Relaxed structures from a DFT study of the bcc Mo(001) / fcc Rh(001) junction

They can include metastable forms and reference structures, such as a clean host or a free molecule. Learned potentials proposed many of the starting structures, and made any amorphous part.

The stack (Mo70Rh62, net moment 13.8 μB), relaxed in r2SCAN under constraints:
132
Lattice="9.8267 0 0 0 9.8267 0 0 0 33" pbc="T T F"
Mo 4.913 0 6.5
Mo 1.965 0.983 6.5
Mo 8.844 1.965 6.5
Mo 5.896 2.948 6.5
Mo 2.948 3.931 6.5
Mo 0 4.913 6.5
Mo 6.879 5.896 6.5
Mo 3.931 6.879 6.5
Mo 0.983 7.861 6.5
Mo 7.861 8.844 6.5
Mo 0 0 8.09
Mo 6.879 0.983 8.09
Mo 3.931 1.965 8.09
Mo 0.983 2.948 8.09
Mo 7.861 3.931 8.09
Mo 4.913 4.913 8.09
Mo 1.965 5.896 8.09
Mo 8.844 6.879 8.09
Mo 5.896 7.861 8.09
Mo 2.948 8.844 8.09
Mo 4.913 0 9.68
Mo 1.965 0.983 9.68
Mo 8.844 1.965 9.68
Mo 5.896 2.948 9.68
Mo 2.948 3.931 9.68
Mo 0 4.913 9.68
Mo 6.879 5.896 9.68
Mo 3.931 6.879 9.68
Mo 0.983 7.861 9.68
Mo 7.861 8.844 9.68
Mo 0.001 0 11.25
Mo 6.878 0.982 11.25
Mo 3.931 1.966 11.251
Mo 0.984 2.949 11.251
Mo 7.862 3.932 11.25
Mo 4.913 4.914 11.252
Mo 1.966 5.897 11.253
Mo 8.845 6.879 11.252
Mo 5.896 7.861 11.253
Mo 2.949 8.844 11.252
Mo 1.969 0.985 12.868
Mo 8.847 1.968 12.861
Mo 5.894 2.948 12.864
Mo 2.947 3.932 12.871
Mo 0.001 4.918 12.867
Mo 6.878 5.897 12.872
Mo 3.932 6.877 12.864
Mo 0.985 7.865 12.861
Mo 7.862 8.843 12.869
Mo 4.915 9.824 12.867
Mo -0.001 0.007 14.412
Mo 6.878 0.98 14.406
Mo 3.931 1.971 14.418
Mo 0.984 2.947 14.415
Mo 7.863 3.934 14.407
Mo 4.916 4.909 14.425
Mo 1.961 5.897 14.431
Mo 8.843 6.883 14.423
Mo 5.902 7.856 14.428
Mo 2.958 8.849 14.427
Mo 1.985 0.985 16.042
Mo 8.838 1.952 16.003
Mo 5.903 2.96 16.012
Mo 9.825 4.92 16.029
Mo 3.931 6.841 15.992
Mo 0.992 7.915 15.987
Mo 4.926 9.82 16.03
Mo 2.92 3.94 16.054
Mo 6.897 5.897 16.062
Mo 7.85 8.838 16.052
Rh 0.066 0.013 17.397
Rh 6.891 0.968 17.373
Rh 3.936 1.939 17.371
Rh 0.975 2.984 17.376
Rh 7.843 3.933 17.373
Rh 4.837 4.905 17.413
Rh 8.942 6.919 17.396
Rh 5.817 7.806 17.413
Rh 1.939 6.048 17.463
Rh 2.998 8.735 17.452
Rh 2.918 0.643 19.539
Rh 2.18 4.363 19.516
Rh 3.716 6.676 19.455
Rh 1.371 8.173 19.487
Rh 4.455 2.917 19.629
Rh 6.004 5.166 19.621
Rh 9.731 5.88 19.596
Rh 7.459 7.428 19.554
Rh 5.192 8.982 19.585
Rh 6.698 1.406 19.739
Rh 0.649 2.096 19.662
Rh 8.242 3.626 19.736
Rh 8.926 9.686 19.665
Rh 1.051 0.205 21.42
Rh 4.778 1.002 21.436
Rh 2.556 2.512 21.43
Rh 0.329 4.027 21.435
Rh 4.051 4.812 21.405
Rh 7.857 5.565 21.443
Rh 1.813 6.296 21.374
Rh 5.559 7.053 21.41
Rh 9.36 7.79 21.422
Rh 3.294 8.547 21.377
Rh 7.059 9.287 21.444
Rh 8.611 1.734 21.467
Rh 6.313 3.302 21.458
Rh 2.928 0.623 23.311
Rh 6.708 1.378 23.311
Rh 0.661 2.134 23.311
Rh 4.44 2.89 23.311
Rh 8.22 3.646 23.311
Rh 2.173 4.402 23.311
Rh 5.952 5.158 23.311
Rh 9.732 5.914 23.311
Rh 3.684 6.67 23.311
Rh 7.464 7.426 23.311
Rh 1.417 8.182 23.311
Rh 5.196 8.937 23.311
Rh 8.976 9.693 23.311
Rh 1.039 0.245 25.188
Rh 4.818 1.001 25.188
Rh 8.598 1.756 25.188
Rh 2.551 2.512 25.188
Rh 6.33 3.268 25.188
Rh 0.283 4.024 25.188
Rh 4.062 4.78 25.188
Rh 7.842 5.536 25.188
Rh 1.795 6.292 25.188
Rh 5.574 7.048 25.188
Rh 9.354 7.804 25.188
Rh 3.306 8.559 25.188
Rh 7.086 9.315 25.188

One of the parted halves (Mo70), relaxed in r2SCAN with the first 30 atoms held:
70
Lattice="9.8267 0 0 0 9.8267 0 0 0 33" pbc="T T F"
Mo 4.913 0 6.5
Mo 1.965 0.983 6.5
Mo 8.844 1.965 6.5
Mo 5.896 2.948 6.5
Mo 2.948 3.931 6.5
Mo 0 4.913 6.5
Mo 6.879 5.896 6.5
Mo 3.931 6.879 6.5
Mo 0.983 7.861 6.5
Mo 7.861 8.844 6.5
Mo 0 0 8.09
Mo 6.879 0.983 8.09
Mo 3.931 1.965 8.09
Mo 0.983 2.948 8.09
Mo 7.861 3.931 8.09
Mo 4.913 4.913 8.09
Mo 1.965 5.896 8.09
Mo 8.844 6.879 8.09
Mo 5.896 7.861 8.09
Mo 2.948 8.844 8.09
Mo 4.913 0 9.68
Mo 1.965 0.983 9.68
Mo 8.844 1.965 9.68
Mo 5.896 2.948 9.68
Mo 2.948 3.931 9.68
Mo 0 4.913 9.68
Mo 6.879 5.896 9.68
Mo 3.931 6.879 9.68
Mo 0.983 7.861 9.68
Mo 7.861 8.844 9.68
Mo 0.001 0 11.27
Mo 6.878 0.983 11.269
Mo 3.931 1.965 11.271
Mo 0.982 2.948 11.271
Mo 7.862 3.93 11.269
Mo 4.913 4.914 11.27
Mo 1.966 5.895 11.271
Mo 8.844 6.879 11.27
Mo 5.896 7.861 11.27
Mo 2.948 8.845 11.271
Mo 1.964 0.985 12.86
Mo 8.845 1.964 12.859
Mo 5.894 2.95 12.859
Mo 2.949 3.928 12.859
Mo 9.826 4.916 12.859
Mo 6.88 5.894 12.858
Mo 3.929 6.88 12.859
Mo 0.984 7.86 12.86
Mo 7.86 8.846 12.858
Mo 4.915 9.824 12.859
Mo 6.872 0.996 14.454
Mo 3.937 1.951 14.46
Mo 0.976 2.962 14.46
Mo 7.868 3.918 14.454
Mo 4.906 4.926 14.455
Mo 1.972 5.882 14.46
Mo 8.838 6.892 14.457
Mo 5.902 7.848 14.456
Mo 2.941 8.858 14.459
Mo 0.007 9.814 14.456
Mo 1.859 1.19 15.935
Mo 8.942 1.756 15.932
Mo 5.797 3.159 15.932
Mo 3.053 3.723 15.934
Mo 9.722 5.121 15.933
Mo 6.978 5.686 15.93
Mo 3.83 7.088 15.932
Mo 1.085 7.653 15.934
Mo 7.76 9.054 15.93
Mo 5.018 9.619 15.934

One of the parted halves (Rh65), relaxed in r2SCAN with the first 26 atoms held:
65
Lattice="9.8267 0 0 0 9.8267 0 0 0 33" pbc="T T F"
Rh 4.372 0.714 23.314
Rh 8.151 1.47 23.314
Rh 2.104 2.226 23.314
Rh 5.884 2.982 23.314
Rh 9.663 3.738 23.314
Rh 3.616 4.494 23.314
Rh 7.395 5.25 23.314
Rh 1.348 6.006 23.314
Rh 5.128 6.762 23.314
Rh 8.907 7.518 23.314
Rh 2.86 8.273 23.314
Rh 6.64 9.029 23.314
Rh 0.592 9.785 23.314
Rh 2.482 0.337 25.19
Rh 6.262 1.092 25.19
Rh 0.214 1.848 25.19
Rh 3.994 2.604 25.19
Rh 7.773 3.36 25.19
Rh 1.726 4.116 25.19
Rh 5.506 4.872 25.19
Rh 9.285 5.628 25.19
Rh 3.238 6.384 25.19
Rh 7.017 7.14 25.19
Rh 0.97 7.896 25.19
Rh 4.75 8.651 25.19
Rh 8.529 9.407 25.19
Rh 2.481 0.336 17.761
Rh 6.259 1.093 17.759
Rh 0.213 1.848 17.762
Rh 3.993 2.604 17.761
Rh 7.771 3.361 17.762
Rh 1.725 4.117 17.761
Rh 5.506 4.871 17.762
Rh 9.284 5.629 17.761
Rh 3.235 6.385 17.76
Rh 7.018 7.139 17.76
Rh 0.969 7.896 17.76
Rh 4.747 8.653 17.76
Rh 8.529 9.406 17.762
Rh 4.372 0.715 19.541
Rh 8.15 1.471 19.54
Rh 2.103 2.226 19.541
Rh 5.883 2.981 19.542
Rh 9.662 3.739 19.541
Rh 3.614 4.495 19.54
Rh 7.394 5.25 19.542
Rh 1.348 6.006 19.541
Rh 5.127 6.762 19.539
Rh 8.906 7.518 19.542
Rh 2.859 8.274 19.542
Rh 6.639 9.029 19.539
Rh 0.591 9.785 19.542
Rh 2.482 0.336 21.439
Rh 6.261 1.092 21.44
Rh 0.214 1.849 21.441
Rh 3.993 2.604 21.439
Rh 7.773 3.36 21.439
Rh 1.726 4.116 21.44
Rh 5.504 4.872 21.44
Rh 9.285 5.629 21.439
Rh 3.238 6.384 21.44
Rh 7.016 7.139 21.44
Rh 0.97 7.895 21.438
Rh 4.75 8.652 21.439
Rh 8.529 9.408 21.439
